Relaxed structures from a DFT study of these cases:
- Hf(NO3)4 adsorbed on amorphous Al2O3 with 7.2 OH per nm²
- the reaction O-H* + Hf(NO3)4 → O-Hf(NO3)3* + HNO3 on amorphous Al2O3 with 7.2 OH per nm²
- the reaction Hf(NO3)4 → Hf(NO3)3* + NO3* on amorphous Al2O3 with 7.2 OH per nm²

They can include metastable forms and reference structures, such as a clean host or a free molecule. Learned potentials proposed many of the starting structures, and made any amorphous part.

A slab (Al36H13HfN3O70), relaxed in r2SCAN+rVV10 with the first 52 atoms held:
123
Lattice="10.3634 0 0 -0.0736 10.699 0 0 0 32.5" pbc="T T F"
H 0.559 4.656 6
H 9.607 0.713 6.198
H 5.632 10.403 6.731
O 0.467 5.129 6.828
O 9.748 10.666 6.761
H 9.216 6.821 7.071
O 5.081 10.394 7.52
H 5.85 3.325 7.611
H 1.074 0.032 7.696
O 8.667 6.339 7.703
O 9.895 2.857 7.856
O 7.309 9.059 7.923
O 7.394 1.112 8.008
O 5.21 2.731 8.013
O 2.407 3.369 8.13
Al 9.449 4.684 8.081
Al 1.776 5.05 8.104
O 2.843 6.349 8.106
Al 8.641 10.293 8.097
O 1.708 0.529 8.281
Al 1.059 2.227 8.485
Al 5.694 1.061 8.626
O 7.882 4.029 8.639
O 9.609 8.793 8.656
Al 8.473 2.212 8.85
Al 5.698 9.097 8.78
Al 8.071 7.672 8.858
O 3.776 9.044 9.201
Al 3.864 3.176 9.336
O 0.419 4.942 9.326
O 9.387 0.712 9.424
Al 3.141 7.388 9.432
O 4.031 1.361 9.509
O 6.329 7.542 9.528
Al 2.936 10.63 9.5
O 5.972 10.427 9.972
Al 6.879 4.149 10.114
O 0.801 2.328 10.245
O 5.134 4.168 10.174
Al 10.305 8.272 10.16
O 1.593 7.613 10.329
O 9.011 7.104 10.36
O 7.605 2.534 10.503
O 2.728 4.054 10.619
Al 0.226 0.58 10.739
O 4.096 6.629 10.674
Al 0.954 4.024 10.781
O 1.936 10.629 10.955
O 7.274 5.504 11.122
Al 5.875 6.843 11.183
O 9.971 9.604 11.252
Al 4.009 4.947 11.604
Al 5.881 10.123 11.642
Al 8.894 5.931 11.706
O 10.062 4.55 11.951
Al 8.012 1.813 12.088
Al 1.989 7.276 12.079
O 9.732 1.31 12.206
O 6.365 8.453 12.198
O 4.385 10.551 12.503
O 6.882 0.551 12.58
O 2.478 5.656 12.572
O 5.238 5.968 12.619
O 0.274 7.426 12.664
Al 2.551 10.394 12.683
O 4.502 3.588 12.796
Al 10.098 9.131 12.9
O 2.747 8.534 13.058
O 7.625 3.115 13.183
O 2.306 1.432 13.312
O 8.616 5.92 13.514
O 0.892 10.23 13.522
Al 0.384 1.213 13.714
Al 3.52 2.541 13.8
Al 6.02 3.347 13.792
Al 9.686 4.341 13.82
Al 7.072 8.515 13.877
Al 5.363 0.229 14.047
O 8.82 8.61 13.958
Al 2.249 5.416 14.311
Al 5.144 6.155 14.322
O 0.206 2.879 14.356
O 5.084 1.914 14.495
O 0.543 5.507 14.541
Al 9.952 7.039 14.458
H 1.613 3.345 14.774
O 2.571 3.722 14.75
O 6.499 7.152 14.806
O 6.635 9.999 14.797
O 6.038 4.722 14.927
O 3.505 6.565 14.875
Al 2.85 8.348 14.932
O 3.91 9.979 14.908
O 9.441 0.824 14.961
Al 7.651 5.63 15.109
O 0.993 8.028 15.162
O 8.641 4.144 15.365
Al 9.245 2.505 15.743
Al 8.049 10.636 15.704
O 8.86 6.748 15.944
H 3.938 10.044 15.882
H 0.925 8.206 16.111
O 7.693 1.58 16.38
H 8.573 7.592 16.354
O 2.951 8.602 16.691
O 8.422 9.371 16.829
H 6.964 1.881 16.924
O 2.909 2.096 17.001
O 10.287 2.557 17.17
H 3.194 7.862 17.25
O 2.028 4.866 17.393
H 8.843 9.558 17.668
O 4.161 0.479 17.777
N 3.223 1.207 17.879
O 3.811 5.957 18.043
N 3.068 5.026 18.16
Hf 1.318 3.001 18.308
O 2.425 1.202 18.894
O 3.213 4.107 19.028
O 0.298 4.531 19.537
O 0.495 2.514 20.257
N 0.027 3.706 20.489
O 9.785 3.99 21.468

A slab (Al36H14O61), relaxed in r2SCAN+rVV10 with the first 52 atoms held:
111
Lattice="10.3634 0 0 -0.0736 10.699 0 0 0 32.5" pbc="T T F"
H 0.559 4.656 6
H 9.607 0.713 6.198
H 5.632 10.403 6.731
O 0.467 5.129 6.828
O 9.748 10.666 6.761
H 9.216 6.821 7.071
O 5.081 10.394 7.52
H 5.85 3.325 7.611
H 1.074 0.032 7.696
O 8.667 6.339 7.703
O 9.895 2.857 7.856
O 7.309 9.059 7.923
O 7.394 1.112 8.008
O 5.21 2.731 8.013
O 2.407 3.369 8.13
Al 9.449 4.684 8.081
Al 1.776 5.05 8.104
O 2.843 6.349 8.106
Al 8.641 10.293 8.097
O 1.708 0.529 8.281
Al 1.059 2.227 8.485
Al 5.694 1.061 8.626
O 7.882 4.029 8.639
O 9.609 8.793 8.656
Al 8.473 2.212 8.85
Al 5.698 9.097 8.78
Al 8.071 7.672 8.858
O 3.776 9.044 9.201
Al 3.864 3.176 9.336
O 0.419 4.942 9.326
O 9.387 0.712 9.424
Al 3.141 7.388 9.432
O 4.031 1.361 9.509
O 6.329 7.542 9.528
Al 2.936 10.63 9.5
O 5.972 10.427 9.972
Al 6.879 4.149 10.114
O 0.801 2.328 10.245
O 5.134 4.168 10.174
Al 10.305 8.272 10.16
O 1.593 7.613 10.329
O 9.011 7.104 10.36
O 7.605 2.534 10.503
O 2.728 4.054 10.619
Al 0.226 0.58 10.739
O 4.096 6.629 10.674
Al 0.954 4.024 10.782
O 1.936 10.629 10.955
O 7.274 5.504 11.122
Al 5.875 6.843 11.183
O 9.971 9.604 11.252
Al 4.009 4.947 11.604
Al 5.877 10.121 11.641
Al 8.893 5.927 11.706
O 10.07 4.554 11.959
Al 8.004 1.816 12.093
Al 1.992 7.278 12.08
O 9.727 1.316 12.2
O 6.366 8.452 12.194
O 4.379 10.546 12.5
O 6.871 0.553 12.585
O 2.479 5.654 12.568
O 5.236 5.974 12.618
O 0.285 7.438 12.675
Al 2.545 10.402 12.687
O 4.491 3.604 12.811
Al 10.097 9.141 12.902
O 2.75 8.532 13.066
O 7.602 3.119 13.176
O 2.297 1.444 13.296
O 8.629 5.93 13.514
O 0.888 10.241 13.526
Al 0.368 1.226 13.716
Al 3.503 2.55 13.796
Al 6.012 3.34 13.813
Al 9.706 4.348 13.835
Al 7.071 8.514 13.872
Al 5.356 0.233 14.04
O 8.82 8.612 13.955
Al 2.26 5.398 14.299
Al 5.147 6.15 14.32
O 0.222 2.888 14.368
O 5.054 1.912 14.497
Al 9.959 7.052 14.458
O 0.561 5.524 14.556
H 1.615 3.338 14.832
O 2.578 3.715 14.803
O 6.5 7.151 14.803
O 6.612 9.985 14.794
O 9.402 0.843 14.927
O 6.04 4.725 14.934
O 3.505 6.551 14.884
Al 2.855 8.345 14.932
O 3.878 10.002 14.904
Al 7.657 5.632 15.101
O 1.001 8.047 15.182
O 8.65 4.157 15.355
Al 8.022 10.662 15.686
Al 9.236 2.508 15.779
O 8.862 6.763 15.944
H 3.896 10.06 15.877
H 0.898 8.261 16.118
O 7.597 1.601 16.295
H 8.565 7.608 16.343
O 3.029 8.589 16.693
O 8.406 9.419 16.837
H 7.073 1.84 17.06
O 10.113 2.423 17.263
H 3.252 7.853 17.262
H 0.167 3.202 17.625
H 8.982 9.643 17.569

A slab (Al36H14HfN4O73), relaxed in r2SCAN+rVV10 with the first 52 atoms held:
128
Lattice="10.3634 0 0 -0.0736 10.699 0 0 0 32.5" pbc="T T F"
H 0.559 4.656 6
H 9.607 0.713 6.198
H 5.632 10.403 6.731
O 0.467 5.129 6.828
O 9.748 10.666 6.761
H 9.216 6.821 7.071
O 5.081 10.394 7.52
H 5.85 3.325 7.611
H 1.074 0.032 7.696
O 8.667 6.339 7.703
O 9.895 2.857 7.856
O 7.309 9.059 7.923
O 7.394 1.112 8.008
O 5.21 2.731 8.013
O 2.407 3.369 8.13
Al 9.449 4.684 8.081
Al 1.776 5.05 8.104
O 2.843 6.349 8.106
Al 8.641 10.293 8.097
O 1.708 0.529 8.281
Al 1.059 2.227 8.485
Al 5.694 1.061 8.626
O 7.882 4.029 8.639
O 9.609 8.793 8.656
Al 8.473 2.212 8.85
Al 5.698 9.097 8.78
Al 8.071 7.672 8.858
O 3.776 9.044 9.201
Al 3.864 3.176 9.336
O 0.419 4.942 9.326
O 9.387 0.712 9.424
Al 3.141 7.388 9.432
O 4.031 1.361 9.509
O 6.329 7.542 9.528
Al 2.936 10.63 9.5
O 5.972 10.427 9.972
Al 6.879 4.149 10.114
O 0.801 2.328 10.245
O 5.134 4.168 10.174
Al 10.305 8.272 10.16
O 1.593 7.613 10.329
O 9.011 7.104 10.36
O 7.605 2.534 10.503
O 2.728 4.054 10.619
Al 0.226 0.58 10.739
O 4.096 6.629 10.674
Al 0.954 4.024 10.782
O 1.936 10.629 10.955
O 7.274 5.504 11.122
Al 5.875 6.843 11.183
O 9.971 9.604 11.252
Al 4.009 4.947 11.604
Al 5.879 10.116 11.643
Al 8.885 5.944 11.725
O 10.073 4.566 11.971
Al 8.009 1.798 12.09
Al 1.985 7.296 12.086
O 9.734 1.326 12.177
O 6.388 8.424 12.173
O 4.391 10.526 12.51
O 6.887 0.531 12.584
O 2.478 5.666 12.552
O 5.24 5.969 12.618
O 0.257 7.471 12.676
Al 2.548 10.401 12.708
O 4.477 3.589 12.771
Al 10.098 9.162 12.909
O 2.74 8.547 13.067
O 7.637 3.095 13.195
O 2.256 1.456 13.26
O 8.663 6.039 13.529
O 0.852 10.267 13.588
Al 0.326 1.252 13.702
Al 6.006 3.311 13.736
Al 3.502 2.516 13.756
Al 9.73 4.406 13.84
Al 7.048 8.421 13.844
Al 5.389 0.187 14.072
O 8.799 8.82 14.069
Al 2.315 5.387 14.283
Al 5.17 6.1 14.325
O 5.044 1.883 14.424
O 0.145 2.864 14.433
O 0.626 5.51 14.542
Al 10.035 7.015 14.47
O 9.133 0.899 14.786
O 2.61 3.699 14.779
O 6.503 7.106 14.848
O 6.629 9.874 14.788
H 1.679 3.34 14.909
O 6.035 4.657 14.887
O 3.535 6.538 14.864
O 3.862 10.021 14.901
Al 2.892 8.332 14.967
O 1.056 8.012 15.15
O 8.729 4.269 15.343
Al 7.619 5.66 15.385
Al 8.347 10.171 15.481
Al 8.945 2.525 15.553
H 0.697 8.667 15.785
O 8.919 6.876 15.9
H 3.844 10.168 15.867
H 6.628 3.243 16.028
O 7.13 2.41 16.083
O 9.878 9.636 16.437
O 3.148 8.592 16.692
H 9.187 7.018 16.819
O 7.551 10.51 17.148
O 3.385 1.844 17.199
O 7.023 5.196 17.202
H 6.732 9.995 17.165
O 9.211 2.061 17.297
H 2.864 7.953 17.344
O 5.253 0.725 17.361
N 4.537 1.782 17.515
H 9.925 1.51 17.652
N 9.982 9.485 17.779
Hf 7.203 1.71 18.028
O 5.201 2.757 18.012
N 7.833 4.852 18.136
O 9.716 8.389 18.231
O 0.017 10.442 18.406
O 8.774 5.525 18.459
O 7.567 3.76 18.739
O 8.45 1.239 19.782
O 6.324 0.96 19.896
N 7.459 0.874 20.524
O 7.565 0.503 21.643

A slab (Al36H14HfN4O73), relaxed in r2SCAN+rVV10 with the first 52 atoms held:
128
Lattice="10.3634 0 0 -0.0736 10.699 0 0 0 32.5" pbc="T T F"
H 0.559 4.656 6
H 9.607 0.713 6.199
H 5.632 10.403 6.731
O 0.467 5.129 6.829
O 9.748 10.666 6.761
H 9.216 6.821 7.071
O 5.081 10.394 7.52
H 5.85 3.325 7.611
H 1.074 0.032 7.696
O 8.667 6.339 7.703
O 9.895 2.857 7.856
O 7.309 9.059 7.923
O 7.394 1.112 8.008
O 5.21 2.731 8.013
O 2.407 3.369 8.13
Al 9.449 4.684 8.081
Al 1.776 5.05 8.104
O 2.843 6.349 8.106
Al 8.641 10.293 8.097
O 1.708 0.529 8.281
Al 1.059 2.227 8.485
Al 5.694 1.061 8.626
O 7.882 4.029 8.639
O 9.609 8.793 8.656
Al 8.473 2.212 8.85
Al 5.698 9.097 8.78
Al 8.071 7.672 8.858
O 3.776 9.044 9.201
Al 3.864 3.176 9.336
O 0.419 4.942 9.326
O 9.387 0.712 9.424
Al 3.141 7.388 9.432
O 4.031 1.361 9.509
O 6.329 7.542 9.528
Al 2.936 10.63 9.5
O 5.972 10.427 9.972
Al 6.879 4.149 10.114
O 0.801 2.328 10.245
O 5.134 4.168 10.174
Al 10.305 8.272 10.16
O 1.593 7.613 10.329
O 9.011 7.104 10.36
O 7.605 2.534 10.503
O 2.728 4.054 10.619
Al 0.226 0.58 10.739
O 4.096 6.629 10.674
Al 0.954 4.024 10.781
O 1.936 10.629 10.955
O 7.274 5.504 11.122
Al 5.875 6.843 11.183
O 9.971 9.604 11.252
Al 4.009 4.947 11.604
Al 5.88 10.12 11.64
Al 8.895 5.932 11.705
O 10.066 4.551 11.956
Al 8.01 1.808 12.087
Al 1.994 7.277 12.081
O 9.729 1.305 12.209
O 6.363 8.451 12.194
O 4.384 10.554 12.49
O 6.883 0.546 12.575
O 2.476 5.653 12.572
O 5.234 5.971 12.62
O 0.281 7.421 12.673
Al 2.553 10.391 12.691
O 4.494 3.594 12.786
Al 10.101 9.126 12.899
O 2.746 8.531 13.068
O 7.623 3.101 13.197
O 2.287 1.44 13.295
O 8.622 5.916 13.513
O 0.891 10.225 13.528
Al 0.384 1.207 13.716
Al 3.511 2.537 13.776
Al 6.01 3.352 13.786
Al 9.691 4.348 13.823
Al 7.069 8.52 13.873
O 8.819 8.601 13.946
Al 5.357 0.231 14.043
Al 2.255 5.415 14.308
Al 5.132 6.163 14.324
O 0.17 2.867 14.363
O 5.072 1.92 14.468
Al 9.95 7.042 14.47
O 0.549 5.505 14.567
H 1.652 3.345 14.846
O 2.588 3.72 14.76
O 6.494 7.154 14.796
O 6.626 9.999 14.79
O 6.029 4.727 14.917
O 3.494 6.571 14.886
O 3.877 10.008 14.877
O 9.445 0.804 14.985
Al 2.845 8.367 14.954
Al 7.636 5.642 15.097
O 0.985 8.031 15.191
O 8.623 4.155 15.367
Al 9.177 2.485 15.684
Al 8.041 10.605 15.725
H 3.87 10.159 15.84
O 8.848 6.744 15.944
H 0.86 8.275 16.119
H 8.546 7.599 16.338
O 7.679 1.561 16.373
O 3.007 8.676 16.692
O 8.356 9.291 16.802
O 2.664 1.452 16.92
H 6.953 1.823 16.945
O 4.795 1.074 17.243
O 10.163 2.876 17.182
H 9.937 3.807 17.324
H 2.899 7.972 17.332
H 9.015 9.386 17.494
N 3.745 1.52 17.628
O 2.324 4.118 17.635
O 0.247 0.499 17.798
O 1.747 6.168 18.127
N 1.622 4.986 18.272
Hf 1.34 2.292 18.531
O 0.532 9.175 18.534
N 0.794 10.345 18.539
O 3.585 2.071 18.757
O 0.763 4.452 19.058
O 1.76 0.183 19.268
O 10.152 2.076 20.061
O 1.792 2.563 20.66
N 0.58 2.355 21.051
O 0.228 2.407 22.181
